Relaxed structures: In0.6875Al0.1875Ga0.125As0.6875P0.3125/InP on InP(001)

Each layer is strained to the substrate's lattice, and an alloy is one quasirandom cell.

Bulk In0.6875Al0.1875Ga0.125As0.6875P0.3125, strained in its (001) plane (3 Al, 11 As, 2 Ga, 11 In and 5 P atoms), relaxed in r2SCAN+rVV10:
32
Lattice="8.3226 0 0 0 8.3226 0 0 0 11.7608" pbc="T T T"
In 8.247 0.004 0.748
In 4.241 4.245 0.74
Al 4.251 8.247 0.733
In 8.243 4.161 0.754
As 2.191 8.312 2.068
As 2.086 4.152 2.219
P 6.138 8.226 2.196
P 6.234 4.259 2.334
Ga 6.221 6.292 3.618
In 2.144 2.013 3.726
In 6.18 2.032 3.651
In 2.09 6.29 3.687
As 4.272 6.338 5.128
As 8.205 6.348 5.091
P 4.194 1.977 5.233
As 8.293 1.979 5.204
Al 4.198 0.018 6.57
In 4.202 4.143 6.58
In 8.272 4.203 6.617
Ga 8.272 8.284 6.602
As 2.084 8.315 7.893
As 6.223 8.233 8.012
As 2.095 4.159 8.101
As 6.214 4.26 8.218
In 2.063 2.017 9.591
In 6.264 2.028 9.567
In 2.154 6.302 9.571
Al 6.182 6.302 9.564
As 8.221 6.255 10.93
P 4.283 6.363 11.023
As 4.192 1.975 11.146
P 8.302 2.074 11.058

A superlattice of the two layers (4 Al, 16 As, 3 Ga, 41 In and 32 P atoms), relaxed in r2SCAN:
96
Lattice="8.3226 0 0 0 8.3226 0 0 0 35.3002" pbc="T T T"
Al 4.231 8.306 0.711
In 8.256 8.315 0.728
In 4.219 4.182 0.767
In 8.254 4.171 0.782
As 2.187 0.02 2.069
P 6.132 8.234 2.165
As 2.081 4.133 2.256
P 6.228 4.257 2.335
In 6.188 2.029 3.645
Ga 6.202 6.3 3.601
In 2.096 6.302 3.673
In 2.131 2.006 3.76
As 4.268 6.343 5.125
As 8.201 6.353 5.069
P 4.202 1.977 5.233
As 8.28 1.982 5.221
Al 4.199 0.02 6.566
In 4.2 4.145 6.579
In 8.268 4.218 6.616
Ga 8.266 8.278 6.595
As 2.082 8.314 7.88
As 6.221 8.228 8.003
As 2.093 4.159 8.101
As 6.212 4.263 8.22
In 2.062 2.007 9.586
In 6.266 2.02 9.557
In 2.154 6.309 9.564
Al 6.181 6.309 9.559
As 8.22 6.273 10.921
P 4.285 6.377 11.011
As 4.193 1.96 11.137
P 8.3 2.057 11.052
In 8.246 0.001 12.532
In 4.241 4.246 12.457
In 8.242 4.163 12.475
Al 4.254 8.241 12.508
As 2.088 4.169 13.918
As 2.196 8.298 13.853
P 6.231 4.256 14.045
P 6.134 8.223 13.989
In 2.159 2.053 15.44
In 6.171 2.066 15.409
Ga 6.222 6.251 15.373
In 2.085 6.255 15.456
As 8.317 2.061 16.902
As 4.276 6.238 16.881
As 8.198 6.26 16.852
P 4.174 2.078 16.973
In 4.19 0.013 18.448
In 4.189 4.143 18.448
In 8.295 4.172 18.436
In 8.294 8.31 18.474
P 2.078 4.173 19.887
P 6.245 4.152 19.946
P 2.087 8.309 19.899
P 6.235 0.005 19.961
In 2.079 2.083 21.364
In 6.245 2.083 21.423
In 2.087 6.238 21.386
In 6.237 6.236 21.409
P 0.016 2.081 22.866
P 4.147 2.082 22.865
P 0.007 6.241 22.861
P 4.156 6.24 22.874
In 4.159 0.002 24.34
In 0.005 4.162 24.334
In 4.158 4.159 24.341
In 0.005 8.321 24.334
P 6.247 0 25.808
P 2.079 4.162 25.809
P 6.246 4.161 25.805
P 2.078 8.321 25.811
In 2.078 2.082 27.275
In 6.249 2.083 27.28
In 2.078 6.24 27.278
In 6.249 6.24 27.283
P 4.159 2.082 28.738
P 4.158 6.241 28.743
P 0.006 2.091 28.756
P 0.007 6.233 28.764
In 0.013 0.005 30.215
In 4.153 0.002 30.206
In 4.152 4.159 30.21
In 0.014 4.157 30.252
P 2.086 0.011 31.699
P 6.241 0.001 31.655
P 2.106 4.15 31.73
P 6.223 4.161 31.684
In 6.221 2.069 33.132
In 6.227 6.254 33.13
In 2.111 2.066 33.215
In 2.103 6.256 33.172
P 8.288 2.096 34.604
P 8.308 6.228 34.585
P 4.21 1.988 34.7
P 4.184 6.337 34.661
